Relaxed structures from a DFT study of a Ga vacancy near the interface of Al2O3 on GaN(0001)

They can include metastable forms and reference structures, such as a clean host or a free molecule. Learned potentials proposed many of the starting structures, and made any amorphous part.

A periodic cell (Al52Ga74H4N75O79, net moment 3 μB), relaxed in r2SCAN:
284
Lattice="11.4785 0 0 -0.4415 11.47 0 -0.3313 -0.3754 23.6772" pbc="T T T"
N 7.86 5.499 0.036
N 0.794 10.09 0.029
N 8.74 2.46 0.109
N 2.526 4.006 0.08
N 10.953 4.786 0.117
N 6.962 8.556 0.147
N 6.539 0.176 0.231
N 0.337 1.691 0.186
N 4.75 6.266 0.168
N 1.686 7.063 0.244
N 3.908 9.367 0.183
N 10.045 7.834 0.286
N 9.153 10.892 0.277
Ga 5.159 1.487 0.674
Ga 2.158 2.196 0.704
Ga 7.354 3.741 0.674
Ga 2.548 10.629 0.737
Ga 8.3 0.735 0.849
Ga 10.475 3.01 0.768
Ga 4.311 4.471 0.754
Ga 1.223 5.244 0.797
Ga 9.576 6.003 0.796
Ga 6.556 6.753 0.774
Ga 3.483 7.576 0.814
Ga 0.344 8.358 0.819
Ga 5.67 9.83 0.826
Ga 10.965 11.341 0.788
Ga 8.684 9.087 0.878
N 5.184 1.446 2.664
N 2.111 2.203 2.674
N 10.502 2.972 2.72
N 7.395 3.733 2.675
N 4.304 4.495 2.716
N 1.224 5.264 2.735
N 9.615 6.013 2.743
N 6.532 6.791 2.734
N 3.438 7.569 2.747
N 2.544 10.623 2.697
N 10.95 11.376 2.727
N 8.287 0.695 2.776
N 0.357 8.331 2.758
N 8.725 9.097 2.798
N 5.652 9.858 2.762
Ga 3.43 0.935 3.343
Ga 5.638 3.22 3.333
Ga 6.507 0.189 3.366
Ga 0.352 1.694 3.359
Ga 8.725 2.488 3.369
Ga 2.544 3.981 3.363
Ga 10.942 4.75 3.384
Ga 7.844 5.503 3.361
Ga 4.76 6.28 3.361
Ga 1.667 7.052 3.393
Ga 10.071 7.807 3.371
Ga 6.963 8.572 3.407
Ga 3.87 9.359 3.368
Ga 0.794 10.104 3.384
Ga 9.18 10.887 3.394
N 6.516 0.186 5.317
N 3.431 0.937 5.304
N 0.34 1.694 5.319
N 8.736 2.47 5.327
N 5.64 3.227 5.295
N 2.537 3.973 5.323
N 10.939 4.736 5.34
N 7.847 5.509 5.315
N 4.768 6.293 5.315
N 1.778 6.927 5.293
N 9.889 7.756 5.279
N 3.877 9.359 5.322
N 0.826 10.284 5.283
N 9.176 10.89 5.344
N 6.967 8.594 5.351
Ga 4.309 4.504 5.925
Ga 11.366 -0.085 6.009
Ga 8.282 0.686 5.965
Ga 5.188 1.452 5.951
Ga 2.101 2.191 5.974
Ga 10.502 2.958 5.983
Ga 7.401 3.734 5.955
Ga 1.207 5.254 6.001
Ga 9.62 5.999 5.981
Ga 6.539 6.798 5.952
Ga 3.433 7.584 5.964
Ga 8.749 9.116 5.992
Ga 5.637 9.875 5.963
Ga 2.566 10.619 5.988
N 8.291 0.669 7.919
N 5.175 1.451 7.898
N 2.095 2.194 7.937
N 10.515 2.952 7.945
N 7.411 3.736 7.906
N 4.312 4.51 7.871
N 9.603 6.01 7.923
N 6.545 6.813 7.897
N 3.436 7.575 7.906
N 8.757 9.097 7.931
N 5.629 9.883 7.91
N 2.541 10.631 7.929
N -0.083 -0.088 7.956
N 1.215 5.247 7.966
N 0.345 8.31 8.145
Ga 8.734 2.45 8.547
Ga 5.632 3.234 8.508
Ga 2.573 3.971 8.544
Ga 4.773 6.297 8.49
Ga 6.971 8.617 8.52
Ga 6.51 0.204 8.561
Ga 3.426 0.934 8.587
Ga 0.346 1.674 8.634
Ga 10.903 4.746 8.591
Ga 7.838 5.522 8.562
Ga 1.697 7.035 8.563
Ga 10.037 7.779 8.575
Ga 3.863 9.362 8.551
Ga 0.796 10.11 8.603
Ga 9.19 10.882 8.591
N 5.63 3.253 10.435
N 4.782 6.32 10.413
N 6.484 0.251 10.508
N 3.399 0.925 10.542
N 8.738 2.451 10.485
N 2.601 3.971 10.505
N 7.812 5.531 10.524
N 10.058 7.75 10.543
N 6.985 8.666 10.451
N 3.853 9.375 10.488
N 9.214 10.888 10.534
N 0.344 1.637 10.63
N 10.875 4.742 10.563
N 1.705 7.021 10.565
N 0.802 10.028 10.581
Ga 1.226 5.212 11.007
Ga 10.473 2.927 11.148
Ga 7.39 3.718 11.054
Ga 4.376 4.558 11.071
Ga 6.51 6.868 11.073
Ga 3.491 7.585 11.091
Ga 8.769 9.111 11.096
Ga 5.632 9.924 11.066
Ga 8.276 0.67 11.185
Ga 5.144 1.523 11.175
Ga 2.123 2.212 11.206
Ga 0.339 8.235 11.237
Ga 2.539 10.613 11.212
Ga 9.533 6.017 11.28
Ga -0.513 11.274 11.302
H 8.306 0.613 12.718
O 1.106 5.028 12.839
O 6.584 7.386 12.837
O 7.316 3.371 12.878
O 4.772 4.783 12.915
O 3.883 7.511 12.892
O 9.074 8.964 12.924
O 5.338 10 12.882
O 4.784 1.944 12.95
O 1.835 2.453 13.044
O 10.395 3.004 13.085
O 9.033 6.131 13.137
O -0.248 10.711 13.095
O 2.559 10.839 13.095
O 0.225 7.856 13.155
Al 5.604 3.316 13.746
Al 8.141 7.673 13.665
Al 0.512 3.591 13.793
Al 5.296 8.385 13.809
Al 8.728 2.906 13.888
Al 4.027 6.069 13.92
Al 0.838 6.383 13.933
Al 4.168 10.898 13.942
Al 10.572 9.202 14.068
Al 1.134 11.143 14.306
Al 2.85 2.404 14.521
O 8.653 1.334 14.753
O -0.288 5.238 14.828
O 2.426 6.204 14.761
Al 9.342 5.738 14.916
O 6.966 8.623 14.855
O 5.536 0.474 15.013
O 4.119 3.607 14.995
O 4.251 9.423 14.975
O 5.082 6.859 15.065
O 9.651 7.627 15.103
O 3.046 0.75 15.22
O 0.418 0.788 15.172
O 6.649 2.982 15.229
O 8.977 4.019 15.187
O 0.714 9.628 15.231
O 9.443 10.247 15.216
Al 10.145 0.504 15.368
O 1.363 3.149 15.359
Al 7.024 1.178 15.592
O 7.529 5.945 15.653
Al 7.96 9.644 15.944
Al 6.501 7.321 16.128
Al 7.461 4.225 16.291
Al 4.499 0.846 16.501
Al 2.42 6.498 16.509
Al 0.627 1.977 16.632
Al -0.158 5.07 16.632
O 7.254 11.097 16.56
Al 4.343 3.97 16.724
Al 4.071 9.164 16.665
O 10.327 1.442 16.841
O 2.587 8.223 16.848
O 0.745 6.504 16.904
Al 0.976 9.106 16.89
O 9.73 5.83 16.961
Al 9.622 7.615 17.021
O 7.971 8.275 17.084
O 6.147 1.445 17.209
O 3.814 2.375 17.28
O 5.921 4.53 17.369
O 3.228 5.221 17.413
O 5.328 8.06 17.351
O 10.767 8.909 17.436
O -0.013 3.557 17.506
O 3.976 10.759 17.461
O 8.503 3.824 17.774
Al 9.562 2.464 18.025
Al 7.146 0.373 18.08
O 1.507 1.396 18.114
O 1.556 9.862 18.474
Al 9.059 5.365 18.697
O 8.493 1.195 18.759
Al 3.3 2.327 18.969
O 9.696 7.229 19.004
Al 5.07 7.681 19.065
Al 10.266 9.308 19.118
Al 1.529 -0.015 19.206
Al 5.89 4.642 19.198
O 2.133 3.682 19.344
O 5.904 10.801 19.253
O -0.633 11.025 19.311
Al 0.31 3.474 19.384
O 10.706 4.965 19.448
Al 2.926 5.325 19.374
O 4.646 6.015 19.42
O 3.746 8.818 19.424
O 8.676 10.128 19.352
Al 4.089 10.66 19.36
O 10.564 2.202 19.503
O 1.674 6.647 19.46
O 3.393 0.61 19.599
Al 1.942 8.452 19.649
Al 9.86 0.507 19.679
O 4.806 3.275 19.669
O 7.533 5.213 19.704
Al -0.196 6.671 19.815
O 6.497 8.097 19.936
Al 7.109 9.691 19.864
O 0.113 8.508 20.078
O 1.578 -0.275 21.137
O 6.728 2.087 21.343
O 0.536 3.627 21.309
O 3.043 5.138 21.303
O 3.977 10.627 21.324
O 9.319 0.633 21.411
O 5.803 4.774 21.53
O 2.039 8.655 21.469
O 3.402 2.291 21.55
Al 5.237 2.943 21.555
O 8.96 3.859 21.577
Al 7.6 5.133 21.649
O 10.783 6.321 21.556
O 7.236 9.761 21.634
Al 3.163 0.462 21.677
O 8.019 6.923 21.724
O 4.827 7.644 21.74
O 10.021 9.266 21.734
Al 0.474 9.596 21.761
Al 8.344 2.136 21.898
Al 2.233 3.646 21.87
Al 10.606 4.521 21.913
Al 6.629 8.071 21.887
Al 4.476 5.898 21.984
Al 3.665 9.007 22.008
Al 9.627 7.528 22.138
Al 8.76 10.481 22.138
H -0.013 1.299 22.841
H 6.242 -0.229 22.887
H 1.353 6.712 22.901
N 3.092 0.515 23.649
N 5.259 2.869 23.65

A periodic cell (Al52Ga74H4N75O79, charge +1, net moment 4 μB), relaxed in r2SCAN:
284
Lattice="11.4785 0 0 -0.4415 11.47 0 -0.3313 -0.3754 23.6772" pbc="T T T"
N 7.858 5.498 0.035
N 0.794 10.089 0.034
N 8.738 2.46 0.106
N 2.527 4.005 0.072
N 10.95 4.785 0.108
N 6.961 8.555 0.146
N 6.538 0.175 0.227
N 0.336 1.693 0.179
N 4.75 6.264 0.163
N 1.685 7.063 0.249
N 3.908 9.367 0.177
N 10.044 7.834 0.294
N 9.151 10.894 0.274
Ga 5.159 1.487 0.663
Ga 2.159 2.196 0.689
Ga 7.352 3.739 0.664
Ga 4.311 4.469 0.742
Ga 2.551 10.631 0.722
Ga 8.297 0.736 0.841
Ga 10.472 3.011 0.755
Ga 1.221 5.237 0.778
Ga 9.573 5.997 0.783
Ga 6.556 6.751 0.763
Ga 3.489 7.576 0.797
Ga 0.343 8.36 0.812
Ga 5.67 9.831 0.816
Ga 10.961 11.345 0.774
Ga 8.678 9.091 0.868
N 5.185 1.445 2.66
N 2.11 2.201 2.667
N 10.5 2.973 2.714
N 7.394 3.73 2.671
N 4.304 4.494 2.711
N 1.223 5.258 2.724
N 9.612 6.009 2.737
N 6.532 6.79 2.73
N 3.443 7.568 2.739
N 2.548 10.625 2.691
N 10.947 11.38 2.72
N 8.287 0.695 2.773
N 0.355 8.332 2.775
N 8.72 9.099 2.793
N 5.649 9.859 2.758
Ga 3.434 0.939 3.329
Ga 0.351 1.699 3.345
Ga 5.638 3.218 3.322
Ga 2.546 3.976 3.347
Ga 7.839 5.498 3.348
Ga 4.764 6.275 3.346
Ga 1.678 7.04 3.34
Ga 10.055 7.802 3.334
Ga 0.797 10.121 3.346
Ga 6.507 0.189 3.358
Ga 8.724 2.487 3.361
Ga 10.941 4.748 3.372
Ga 6.956 8.572 3.394
Ga 3.871 9.36 3.355
Ga 9.177 10.889 3.384
N 6.516 0.184 5.313
N 3.431 0.943 5.297
N 0.343 1.7 5.313
N 8.736 2.47 5.323
N 5.64 3.226 5.289
N 2.541 3.972 5.315
N 10.939 4.739 5.336
N 7.842 5.507 5.308
N 4.768 6.287 5.307
N 1.838 6.867 5.259
N 9.832 7.738 5.258
N 6.959 8.59 5.344
N 3.873 9.358 5.317
N 0.841 10.348 5.261
N 9.177 10.888 5.341
Ga 5.193 1.453 5.949
Ga 4.314 4.498 5.925
Ga 11.348 -0.058 6.017
Ga 8.278 0.689 5.964
Ga 2.102 2.19 5.976
Ga 10.496 2.957 5.983
Ga 7.399 3.728 5.954
Ga 1.204 5.212 6.013
Ga 9.605 5.973 5.989
Ga 6.539 6.795 5.952
Ga 3.474 7.586 5.972
Ga 8.721 9.129 5.997
Ga 5.638 9.879 5.962
Ga 2.593 10.635 5.996
N 8.292 0.666 7.916
N 5.175 1.45 7.894
N 2.094 2.194 7.935
N 10.515 2.953 7.943
N 7.412 3.735 7.902
N 4.312 4.51 7.869
N 9.604 6.009 7.924
N 6.545 6.812 7.894
N 3.433 7.575 7.906
N 8.757 9.096 7.931
N 5.627 9.882 7.907
N 2.541 10.629 7.929
N -0.084 -0.089 7.956
N 1.213 5.248 7.967
N 0.344 8.31 8.209
Ga 5.633 3.232 8.51
Ga 4.777 6.292 8.497
Ga 6.966 8.616 8.526
Ga 6.51 0.204 8.564
Ga 3.429 0.938 8.594
Ga 0.346 1.679 8.642
Ga 8.734 2.448 8.551
Ga 2.578 3.967 8.552
Ga 10.901 4.742 8.603
Ga 7.833 5.518 8.569
Ga 1.714 7.018 8.596
Ga 10.012 7.772 8.602
Ga 3.866 9.363 8.56
Ga 0.801 10.135 8.629
Ga 9.187 10.883 8.6
N 5.631 3.253 10.432
N 4.784 6.32 10.414
N 6.484 0.25 10.507
N 3.399 0.923 10.542
N 8.74 2.45 10.485
N 2.602 3.971 10.507
N 7.814 5.53 10.525
N 6.986 8.666 10.452
N 3.853 9.373 10.49
N 9.214 10.887 10.538
N 0.344 1.635 10.631
N 10.876 4.741 10.566
N 1.706 7.019 10.576
N 10.059 7.749 10.554
N 0.801 10.025 10.591
Ga 1.226 5.206 11.021
Ga 7.39 3.716 11.058
Ga 4.379 4.556 11.078
Ga 6.512 6.867 11.083
Ga 3.498 7.586 11.103
Ga 8.765 9.114 11.111
Ga 5.633 9.925 11.074
Ga 8.274 0.671 11.191
Ga 5.145 1.522 11.179
Ga 2.124 2.209 11.214
Ga 10.472 2.925 11.159
Ga 2.544 10.612 11.223
Ga 9.532 6.012 11.295
Ga 0.339 8.233 11.261
Ga -0.517 11.276 11.316
H 8.304 0.606 12.723
O 1.106 5.028 12.846
O 6.59 7.39 12.84
O 4.78 1.949 12.947
O 7.317 3.366 12.877
O 4.781 4.785 12.913
O 3.889 7.51 12.897
O 9.078 8.961 12.93
O 5.337 10.002 12.884
O 1.833 2.452 13.045
O 10.394 3.004 13.087
O 9.036 6.128 13.142
O -0.245 10.71 13.1
O 2.559 10.834 13.097
O 0.228 7.851 13.16
Al 8.146 7.672 13.679
Al 5.605 3.314 13.75
Al 0.51 3.591 13.802
Al 5.301 8.388 13.819
Al 8.724 2.905 13.896
Al 4.035 6.066 13.926
Al 0.843 6.381 13.947
Al 4.166 10.899 13.95
Al 10.573 9.202 14.085
Al 1.137 11.14 14.318
Al 2.852 2.401 14.522
O 8.656 1.331 14.752
O -0.284 5.232 14.832
O 2.434 6.2 14.762
Al 9.346 5.735 14.925
O 6.968 8.626 14.859
O 5.539 0.479 15.011
O 4.121 3.608 14.991
O 4.255 9.425 14.979
O 5.088 6.86 15.068
O 9.652 7.627 15.104
O 3.051 0.742 15.214
O 0.422 0.783 15.185
O 6.655 2.982 15.226
O 8.978 4.019 15.191
O 0.711 9.619 15.232
O 9.443 10.25 15.222
Al 10.148 0.507 15.377
O 1.368 3.145 15.359
Al 7.027 1.178 15.595
O 7.535 5.949 15.653
Al 7.96 9.647 15.95
Al 6.505 7.322 16.135
Al 7.459 4.228 16.291
Al 4.504 0.848 16.502
Al 2.428 6.505 16.508
Al 0.629 1.987 16.64
Al -0.147 5.084 16.638
O 7.254 11.101 16.564
Al 4.339 3.971 16.723
Al 4.077 9.168 16.669
O 10.327 1.464 16.84
O 0.745 6.534 16.88
O 2.598 8.225 16.851
Al 0.975 9.087 16.89
O 9.736 5.831 16.965
Al 9.62 7.616 17.027
O 7.971 8.277 17.088
O 6.148 1.451 17.209
O 3.81 2.374 17.273
O 5.917 4.535 17.363
O 3.22 5.219 17.415
O 5.331 8.062 17.355
O 10.763 8.911 17.436
O 0.013 3.576 17.512
O 3.979 10.763 17.464
O 8.499 3.829 17.777
Al 9.546 2.463 18.032
Al 7.14 0.375 18.084
O 1.513 1.404 18.123
O 1.554 9.857 18.472
Al 9.057 5.367 18.701
O 8.489 1.192 18.764
Al 3.289 2.322 18.96
O 9.695 7.226 19.007
Al 5.07 7.681 19.067
Al 10.269 9.315 19.116
Al 1.531 -0.018 19.204
Al 5.887 4.641 19.191
O 5.904 10.799 19.255
O -0.632 11.03 19.307
Al 0.31 3.474 19.384
O 2.135 3.682 19.358
Al 2.922 5.327 19.373
O 4.643 6.015 19.423
O 3.746 8.818 19.432
O 8.68 10.129 19.364
Al 4.091 10.66 19.362
O 10.559 2.206 19.499
O 10.699 4.962 19.466
O 1.666 6.648 19.453
O 3.392 0.608 19.602
Al 1.941 8.451 19.648
Al 9.861 0.509 19.68
O 4.805 3.273 19.663
O 7.527 5.215 19.704
Al -0.199 6.674 19.821
O 6.499 8.095 19.938
Al 7.11 9.69 19.864
O 0.11 8.512 20.082
O 1.578 -0.278 21.138
O 6.725 2.08 21.343
O 0.533 3.618 21.311
O 3.036 5.145 21.303
O 3.979 10.628 21.326
O 9.323 0.636 21.413
Al 5.234 2.939 21.541
O 5.801 4.769 21.53
O 2.037 8.649 21.471
O 3.406 2.289 21.552
O 8.954 3.858 21.575
Al 7.596 5.132 21.639
O 10.787 6.326 21.564
O 7.234 9.761 21.636
Al 3.164 0.462 21.667
O 8.02 6.921 21.729
O 4.829 7.642 21.742
O 10.023 9.265 21.745
Al 0.473 9.592 21.755
Al 8.341 2.134 21.891
Al 2.233 3.644 21.854
Al 10.602 4.521 21.895
Al 6.629 8.069 21.881
Al 4.476 5.896 21.974
Al 3.665 9.005 21.996
Al 9.627 7.529 22.139
Al 8.758 10.482 22.131
H -0.015 1.303 22.835
H 6.242 -0.229 22.883
H 1.347 6.719 22.905
N 3.092 0.515 23.646
N 5.259 2.867 23.649

A periodic cell (Al52Ga74H4N75O79, charge +4, net moment 1 μB), relaxed in r2SCAN:
284
Lattice="11.4785 0 0 -0.4415 11.47 0 -0.3313 -0.3754 23.6772" pbc="T T T"
N 0.788 10.114 0.029
N 8.716 2.474 0.109
N 2.507 4.02 0.075
N 10.94 4.786 0.096
N 7.816 5.499 0.053
N 6.511 0.179 0.227
N 0.322 1.7 0.167
N 4.72 6.277 0.195
N 1.677 7.06 0.248
N 6.919 8.562 0.158
N 3.873 9.359 0.193
N 9.126 10.921 0.266
N 10.018 7.841 0.41
Ga 5.135 1.496 0.645
Ga 2.144 2.209 0.667
Ga 10.459 3.009 0.728
Ga 7.317 3.734 0.65
Ga 4.289 4.472 0.738
Ga 9.537 5.933 0.734
Ga 2.541 10.65 0.712
Ga 10.944 11.359 0.747
Ga 8.264 0.756 0.821
Ga 1.204 5.246 0.777
Ga 6.521 6.755 0.763
Ga 3.459 7.577 0.832
Ga 0.391 8.389 0.756
Ga 8.601 9.158 0.824
Ga 5.626 9.844 0.807
N 5.168 1.449 2.658
N 2.094 2.217 2.663
N 10.485 2.977 2.704
N 7.374 3.735 2.675
N 4.284 4.501 2.72
N 6.494 6.795 2.745
N 2.529 10.637 2.692
N 10.926 11.394 2.705
N 8.263 0.701 2.766
N 1.202 5.296 2.77
N 9.583 5.989 2.751
N 3.369 7.565 2.814
Ga 10.024 7.812 2.815
N 0.345 8.361 2.756
N 8.677 9.122 2.804
N 5.617 9.86 2.763
Ga 6.483 0.195 3.341
Ga 3.419 0.952 3.312
Ga 0.343 1.709 3.32
Ga 8.707 2.494 3.332
Ga 5.616 3.219 3.305
Ga 2.533 3.985 3.334
Ga 7.796 5.498 3.322
Ga 0.777 10.149 3.325
Ga 9.165 10.918 3.345
Ga 10.931 4.735 3.351
Ga 4.722 6.275 3.354
Ga 1.596 7.072 3.418
Ga 6.912 8.571 3.37
Ga 3.838 9.369 3.354
N 0.838 10.34 5.244
N 6.511 0.179 5.306
N 3.428 0.946 5.291
N 0.349 1.691 5.301
N 8.732 2.483 5.309
N 5.625 3.229 5.282
N 2.534 3.99 5.311
N 10.947 4.721 5.325
N 7.825 5.527 5.294
N 4.717 6.301 5.323
N 6.948 8.577 5.33
N 3.845 9.346 5.325
N 9.185 10.905 5.316
N 1.502 7.126 5.542
Ga 5.185 1.453 5.941
Ga 7.364 3.704 5.949
Ga 4.309 4.497 5.934
Ga 11.369 -0.064 5.997
Ga 8.254 0.727 5.954
Ga 2.109 2.188 5.969
Ga 10.501 2.901 5.978
Ga 1.209 5.142 6.047
Ga 6.5 6.791 5.963
Ga 3.45 7.592 6.015
Ga 8.504 9.333 6.049
Ga 5.591 9.891 5.959
Ga 2.581 10.645 5.975
Ga 9.526 5.687 6.055
N 0.398 7.696 6.196
N 0.418 7.87 7.457
N -0.066 -0.11 7.939
N 8.315 0.65 7.899
N 5.201 1.434 7.884
N 2.111 2.166 7.929
N 10.524 2.935 7.931
N 7.431 3.723 7.891
N 4.332 4.492 7.871
N 9.611 5.973 7.906
N 6.569 6.797 7.892
N 3.494 7.561 7.928
N 8.795 9.08 7.885
N 5.656 9.868 7.896
N 2.567 10.605 7.914
N 1.239 5.184 7.974
Ga 5.653 3.215 8.52
Ga 4.815 6.26 8.523
Ga 10.039 7.744 8.512
Ga 6.966 8.587 8.547
Ga 6.533 0.191 8.571
Ga 3.473 0.945 8.603
Ga 8.744 2.434 8.565
Ga 2.619 3.921 8.578
Ga 10.928 4.703 8.633
Ga 7.824 5.495 8.6
Ga 1.814 6.936 8.582
Ga 3.904 9.351 8.582
Ga 9.21 10.893 8.618
Ga 0.362 1.696 8.659
Ga 0.885 10.347 8.719
N 5.656 3.239 10.429
N 4.809 6.301 10.425
N 10.118 7.749 10.438
N 7.018 8.652 10.448
N 6.515 0.238 10.499
N 3.419 0.904 10.536
N 8.764 2.435 10.484
N 2.628 3.955 10.514
N 7.839 5.522 10.529
N 1.722 7.016 10.513
N 3.884 9.365 10.491
N 9.24 10.874 10.527
N 0.365 1.621 10.629
N 10.896 4.729 10.564
N 0.822 10.004 10.569
Ga 1.252 5.194 11.023
Ga 7.414 3.701 11.074
Ga 4.407 4.535 11.1
Ga 6.532 6.853 11.113
Ga 3.525 7.578 11.102
Ga 8.804 9.094 11.089
Ga 5.666 9.92 11.097
Ga 8.294 0.659 11.208
Ga 5.176 1.506 11.183
Ga 2.151 2.193 11.236
Ga 10.489 2.911 11.187
Ga 0.362 8.208 11.247
Ga 9.562 6.012 11.291
Ga 2.587 10.595 11.252
Ga -0.508 11.273 11.348
H 8.351 0.563 12.733
O 1.122 5.034 12.834
O 6.608 7.408 12.845
O 4.8 1.921 12.937
O 7.335 3.339 12.873
O 4.823 4.777 12.918
O 3.912 7.518 12.885
O 9.122 8.936 12.891
O 5.338 10.033 12.886
O 1.846 2.449 13.044
O 10.412 3.009 13.092
O 9.067 6.135 13.118
O 0.251 7.833 13.109
O -0.22 10.705 13.098
O 2.56 10.813 13.093
Al 8.167 7.681 13.689
Al 5.619 3.287 13.765
Al 0.527 3.604 13.814
Al 5.314 8.425 13.833
Al 8.735 2.911 13.92
Al 4.083 6.075 13.913
Al 0.88 6.39 13.946
Al 4.162 10.951 13.973
Al 10.587 9.197 14.099
Al 1.152 11.104 14.357
Al 2.858 2.376 14.528
O 2.48 6.185 14.732
O 8.682 1.331 14.752
O -0.243 5.241 14.833
O 6.985 8.651 14.85
Al 9.379 5.745 14.922
O 5.575 0.504 15.024
O 4.14 3.573 14.982
O 4.275 9.46 14.981
O 5.104 6.886 15.069
O 9.652 7.637 15.086
O 3.101 0.702 15.18
O 0.462 0.751 15.243
O 6.693 2.992 15.221
O 8.994 4.044 15.19
O 0.703 9.547 15.211
O 9.451 10.268 15.205
O 1.39 3.131 15.349
Al 10.177 0.525 15.402
Al 7.062 1.192 15.612
O 7.563 5.981 15.655
Al 7.97 9.674 15.944
Al 6.52 7.349 16.141
Al 7.465 4.257 16.283
Al 4.54 0.862 16.515
Al 2.499 6.541 16.465
Al -0.08 5.181 16.643
O 7.278 11.122 16.583
Al 0.649 2.042 16.664
Al 4.323 3.971 16.713
O 0.772 6.715 16.742
Al 4.112 9.207 16.674
O 10.34 1.578 16.815
O 2.671 8.236 16.847
Al 0.96 8.921 16.861
O 9.784 5.85 16.973
Al 9.594 7.624 17.036
O 7.965 8.305 17.088
O 6.169 1.479 17.222
O 3.805 2.373 17.265
O 5.903 4.554 17.337
O 3.182 5.215 17.398
O 5.354 8.088 17.363
O 10.731 8.914 17.427
O 0.133 3.693 17.532
O 4.004 10.788 17.485
O 8.493 3.866 17.78
Al 9.494 2.474 18.042
Al 7.131 0.379 18.099
O 1.53 1.442 18.148
O 1.525 9.815 18.445
Al 9.052 5.383 18.72
O 8.488 1.187 18.772
Al 3.26 2.318 18.948
O 9.67 7.209 19.018
Al 5.061 7.689 19.065
Al 10.282 9.363 19.088
Al 1.543 -0.034 19.167
Al 5.865 4.65 19.159
O 5.912 10.798 19.274
O -0.63 11.07 19.264
Al 0.315 3.496 19.385
O 2.145 3.693 19.41
Al 2.898 5.347 19.372
O 4.62 6.022 19.407
O 1.61 6.656 19.425
O 8.7 10.136 19.437
Al 4.1 10.662 19.38
O 10.547 2.243 19.475
O 3.739 8.823 19.458
O 3.388 0.602 19.611
O 10.663 4.963 19.567
Al 1.924 8.457 19.642
Al 9.874 0.54 19.691
O 4.801 3.278 19.654
O 7.498 5.225 19.71
Al -0.242 6.704 19.869
Al 7.113 9.681 19.872
O 6.49 8.088 19.955
O 0.072 8.542 20.099
O 1.565 -0.287 21.123
O 0.518 3.602 21.325
O 3.003 5.183 21.317
O 3.968 10.628 21.349
O 9.331 0.662 21.423
O 6.703 2.08 21.357
Al 5.214 2.948 21.51
O 2.012 8.631 21.476
Al 3.149 0.467 21.645
O 3.401 2.297 21.562
O 8.921 3.873 21.592
O 5.77 4.778 21.56
Al 7.562 5.138 21.616
O 10.776 6.363 21.626
Al 0.458 9.594 21.737
O 7.216 9.761 21.653
Al 2.222 3.654 21.829
Al 10.584 4.533 21.837
O 8.007 6.923 21.777
O 4.813 7.642 21.763
O 10.012 9.257 21.822
Al 8.322 2.146 21.885
Al 6.604 8.072 21.873
Al 4.448 5.905 21.992
Al 3.64 8.999 21.991
Al 8.745 10.494 22.105
Al 9.602 7.541 22.205
H -0.025 1.317 22.822
H 6.211 -0.231 22.881
H 1.373 6.701 22.903
N 3.072 0.526 23.643
N 5.234 2.873 23.663
